Relaxed structures: Im-3m K(100) on I-42m NiSi3P4(100)

2 cells of K(100) on 1 of NiSi3P4(100), with [001] along [010]; the film is strained by −2.5% and −2.8% in the plane and +4.5% along its normal. The learned potential PET-MAD placed the film on the substrate, for up to three pairs of terminations. DFT then relaxed up to 6 Å on each side of the interface, with the rest of the substrate held and the rest of the film rigid, and the same atoms of each slab alone.

The interface (10 K, 9 Ni, 36 P and 27 Si atoms), relaxed in r2SCAN+rVV10:
82
Lattice="5.1548 0 0 0 10.3379 0 0 0 48" pbc="T T F"
P 4.309 2.112 6.814
P 0.665 3.817 6.792
Si 2.992 7.216 7.746
Si 2.526 2.878 7.971
Si 4.815 5.405 8.169
Ni 4.633 0.559 8.307
P 1.307 1.265 9.109
P 3.951 8.951 9.084
P 1.39 6.361 9.296
P 3.64 4.067 9.57
Si 5.049 2.52 10.445
Si 2.655 10.29 10.402
Si 0.144 7.797 10.499
Ni 2.431 5.259 10.86
P 1.215 3.823 11.819
P 3.898 6.489 11.798
P 3.894 1.187 11.85
P 1.304 9.158 11.862
Ni 0 0 13.109
Si 2.577 2.584 13.109
Si 0 5.169 13.109
Si 2.577 7.753 13.109
P 1.245 1.228 14.354
P 3.823 3.942 14.441
P 1.332 6.396 14.441
P 3.91 9.11 14.354
Si 2.577 0 15.686
Si 0 2.584 15.686
Ni 2.577 5.169 15.686
Si 0 7.753 15.686
P 1.332 3.942 16.931
P 3.823 6.396 16.931
P 3.91 1.228 17.018
P 1.245 9.11 17.018
Ni 0 0 18.264
Si 2.577 2.584 18.264
Si 0 5.169 18.264
Si 2.577 7.753 18.264
P 1.245 1.228 19.509
P 3.91 9.11 19.509
P 3.823 3.942 19.596
P 1.332 6.396 19.596
Si 2.577 0 20.841
Si 0 2.584 20.841
Ni 2.577 5.169 20.841
Si 0 7.753 20.841
P 1.332 3.942 22.086
P 3.823 6.396 22.086
P 3.91 1.228 22.173
P 1.245 9.11 22.173
Ni 0 0 23.419
Si 2.577 2.584 23.419
Si 0 5.169 23.419
Si 2.577 7.753 23.419
P 1.276 1.2 24.635
P 3.832 3.927 24.735
P 3.872 9.14 24.659
P 1.308 6.433 24.798
Si 0.025 2.536 25.933
Ni 2.605 5.168 25.958
Si 5.075 7.826 26.04
Si 2.517 10.307 26.067
P 1.409 3.81 27.125
P 3.972 1.232 27.33
P 3.863 6.335 27.311
P 1.25 9.044 27.393
Ni 0.601 0.556 28.373
Si 0.279 5.185 28.452
Si 2.536 2.493 28.613
Si 2.478 6.19 29.308
K 3.657 9.119 29.416
P 3.716 4.223 29.732
P 1.576 1.255 30.168
K 1.196 4.138 31.526
K 4.101 1.473 32.031
K 3.793 6.9 32.544
K 1.355 4.254 35.647
K 1.355 9.423 35.647
K 3.94 1.663 38.379
K 3.94 6.832 38.379
K 1.377 4.247 41.243
K 1.377 9.416 41.243

The slab of I-42m NiSi3P4(100) alone (9 Ni, 36 P and 27 Si atoms), relaxed in r2SCAN+rVV10:
72
Lattice="5.1548 0 0 0 10.3379 0 0 0 36" pbc="T T F"
P 0.665 3.817 6.534
P 4.309 2.112 6.555
Si 2.992 7.216 7.487
Si 2.526 2.878 7.712
Si 4.815 5.405 7.91
Ni 4.633 0.559 8.048
P 3.951 8.951 8.826
P 1.307 1.265 8.85
P 1.39 6.361 9.037
P 3.64 4.067 9.312
Si 2.655 10.29 10.143
Si 5.049 2.52 10.187
Si 0.144 7.797 10.241
Ni 2.431 5.259 10.602
P 3.898 6.489 11.539
P 3.894 1.187 11.592
P 1.215 3.823 11.56
P 1.304 9.158 11.604
Ni 0 0 12.85
Si 2.577 2.584 12.85
Si 0 5.169 12.85
Si 2.577 7.753 12.85
P 1.245 1.228 14.096
P 3.91 9.11 14.096
P 3.823 3.942 14.183
P 1.332 6.396 14.183
Si 2.577 0 15.428
Si 0 2.584 15.428
Ni 2.577 5.169 15.428
Si 0 7.753 15.428
P 1.332 3.942 16.673
P 3.823 6.396 16.673
P 3.91 1.228 16.76
P 1.245 9.11 16.76
Ni 0 0 18.005
Si 2.577 2.584 18.005
Si 0 5.169 18.005
Si 2.577 7.753 18.005
P 1.245 1.228 19.25
P 3.823 3.942 19.337
P 1.332 6.396 19.337
P 3.91 9.11 19.25
Si 2.577 0 20.583
Si 0 2.584 20.583
Ni 2.577 5.169 20.583
Si 0 7.753 20.583
P 1.332 3.942 21.828
P 3.823 6.396 21.828
P 3.91 1.228 21.915
P 1.245 9.11 21.915
Ni 0 0 23.16
Si 2.577 2.584 23.16
Si 0 5.169 23.16
Si 2.577 7.753 23.16
P 1.267 1.182 24.432
P 3.855 9.157 24.415
P 3.914 3.855 24.456
P 1.266 6.486 24.472
Ni 2.689 5.25 25.478
Si 0.066 2.53 25.78
Si 5.021 7.786 25.753
Si 2.507 10.274 25.89
P 1.468 4.027 26.723
P 3.784 6.372 26.976
P 3.89 1.236 27.171
P 1.214 8.921 27.193
Ni 0.489 0.457 28.057
Si 0.337 5.389 28.114
Si 2.636 2.844 28.279
Si 2.203 7.216 28.556
P 0.827 2.073 29.437
P 4.494 3.794 29.511

The strained slab of Im-3m K(100) alone (10 K atoms), relaxed in r2SCAN+rVV10:
10
Lattice="5.1548 0 0 0 10.3379 0 0 0 25.6" pbc="T T F"
K 1.373 4.223 7.204
K 1.374 9.355 7.229
K 3.933 1.629 10.078
K 3.937 6.776 10.085
K 1.348 4.209 12.8
K 1.348 9.378 12.8
K 3.932 1.619 15.532
K 3.932 6.788 15.532
K 1.37 4.203 18.396
K 1.37 9.372 18.396

The interface (10 K, 9 Ni, 36 P and 27 Si atoms), relaxed in r2SCAN+rVV10:
82
Lattice="5.1548 0 0 0 10.3379 0 0 0 48" pbc="T T F"
P 1.704 4.576 6.734
P 3.296 6.228 6.798
Si 2.792 2.784 7.79
Si 5.099 5.339 8.066
Si 2.261 7.88 8.136
Ni 0.871 9.695 8.466
P 1.3 1.422 9.025
P 4.037 9.04 9.126
P 3.863 3.975 9.399
P 1.308 6.384 9.547
Si 2.551 10.32 10.313
Si 5.148 2.533 10.524
Si 0.029 7.822 10.633
Ni 2.603 5.135 10.713
P 3.869 1.187 11.839
P 1.305 3.881 11.823
P 3.838 6.439 11.843
P 1.314 9.171 11.892
Ni 0 0 13.131
Si 2.577 2.584 13.131
Si 0 5.169 13.131
Si 2.577 7.753 13.131
P 1.245 1.228 14.376
P 3.91 9.11 14.376
P 3.823 3.942 14.463
P 1.332 6.396 14.463
Si 2.577 0 15.709
Si 0 2.584 15.709
Ni 2.577 5.169 15.709
Si 0 7.753 15.709
P 3.91 1.228 17.041
P 1.332 3.942 16.954
P 3.823 6.396 16.954
P 1.245 9.11 17.041
Ni 0 0 18.286
Si 2.577 2.584 18.286
Si 0 5.169 18.286
Si 2.577 7.753 18.286
P 1.245 1.228 19.531
P 3.91 9.11 19.531
P 3.823 3.942 19.618
P 1.332 6.396 19.618
Si 2.577 0 20.863
Si 0 2.584 20.863
Ni 2.577 5.169 20.863
Si 0 7.753 20.863
P 1.332 3.942 22.109
P 3.823 6.396 22.109
P 3.91 1.228 22.196
P 1.245 9.11 22.196
Ni 0 0 23.441
Si 2.577 2.584 23.441
Si 0 5.169 23.441
Si 2.577 7.753 23.441
P 1.289 1.205 24.667
P 3.878 9.112 24.727
P 3.834 3.949 24.757
P 1.282 6.43 24.795
Si 0.104 2.626 25.952
Ni 2.57 5.192 25.972
Si 5.055 7.718 26.121
Si 2.543 10.336 26.145
P 4.046 1.276 27.242
P 1.352 3.987 27.26
P 3.738 6.313 27.393
P 1.252 8.971 27.498
Ni 0.959 0.738 27.921
Si 2.465 2.376 28.476
Si 5.054 4.989 28.709
Si 2.519 7.643 28.885
P 3.829 3.5 29.909
K 4.194 10.279 30.027
P 1.065 6.373 30.056
K 1.266 3.149 31.634
K 3.67 6.029 31.676
K 1.353 8.663 32.414
K 4.002 0.792 35.696
K 4.002 5.961 35.696
K 1.432 3.371 38.428
K 1.432 8.54 38.428
K 4.024 0.786 41.292
K 4.024 5.955 41.292

The slab of I-42m NiSi3P4(100) alone (9 Ni, 36 P and 27 Si atoms), relaxed in r2SCAN+rVV10:
72
Lattice="5.1548 0 0 0 10.3379 0 0 0 38.4" pbc="T T F"
P 1.704 4.576 7.647
P 3.296 6.228 7.711
Si 2.792 2.784 8.703
Si 5.099 5.339 8.979
Si 2.261 7.88 9.05
Ni 0.871 9.695 9.38
P 1.3 1.422 9.938
P 4.037 9.04 10.039
P 3.863 3.975 10.312
P 1.308 6.384 10.46
Si 2.551 10.32 11.226
Si 5.148 2.533 11.437
Si 0.029 7.822 11.546
Ni 2.603 5.135 11.627
P 1.305 3.881 12.737
P 3.869 1.187 12.752
P 3.838 6.439 12.756
P 1.314 9.171 12.805
Ni 0 0 14.044
Si 2.577 2.584 14.044
Si 0 5.169 14.044
Si 2.577 7.753 14.044
P 1.245 1.228 15.29
P 3.91 9.11 15.29
P 3.823 3.942 15.377
P 1.332 6.396 15.377
Si 2.577 0 16.622
Si 0 2.584 16.622
Ni 2.577 5.169 16.622
Si 0 7.753 16.622
P 1.332 3.942 17.867
P 3.823 6.396 17.867
P 3.91 1.228 17.954
P 1.245 9.11 17.954
Ni 0 0 19.199
Si 2.577 2.584 19.199
Si 0 5.169 19.199
Si 2.577 7.753 19.199
P 1.245 1.228 20.445
P 3.91 9.11 20.445
P 3.823 3.942 20.532
P 1.332 6.396 20.532
Si 2.577 0 21.777
Si 0 2.584 21.777
Ni 2.577 5.169 21.777
Si 0 7.753 21.777
P 1.332 3.942 23.022
P 3.823 6.396 23.022
P 3.91 1.228 23.109
P 1.245 9.11 23.109
Ni 0 0 24.354
Si 2.577 2.584 24.354
Si 0 5.169 24.354
Si 2.577 7.753 24.354
P 1.309 1.173 25.589
P 3.782 3.965 25.701
P 1.347 6.42 25.661
P 3.829 9.173 25.651
Si 0.011 2.522 26.825
Si 0.018 7.826 26.87
Ni 2.575 5.274 27.034
Si 2.519 0.028 27.215
P 1.36 3.779 28.044
P 4.223 6.253 28.152
P 4.133 1.207 28.312
P 1.292 8.81 28.437
Si 2.225 6.723 28.812
Ni 0.935 0.494 29.049
Si 2.353 2.223 29.391
Si 0.018 4.781 29.575
P 3.332 3.938 30.739
P 1.818 5.654 30.784
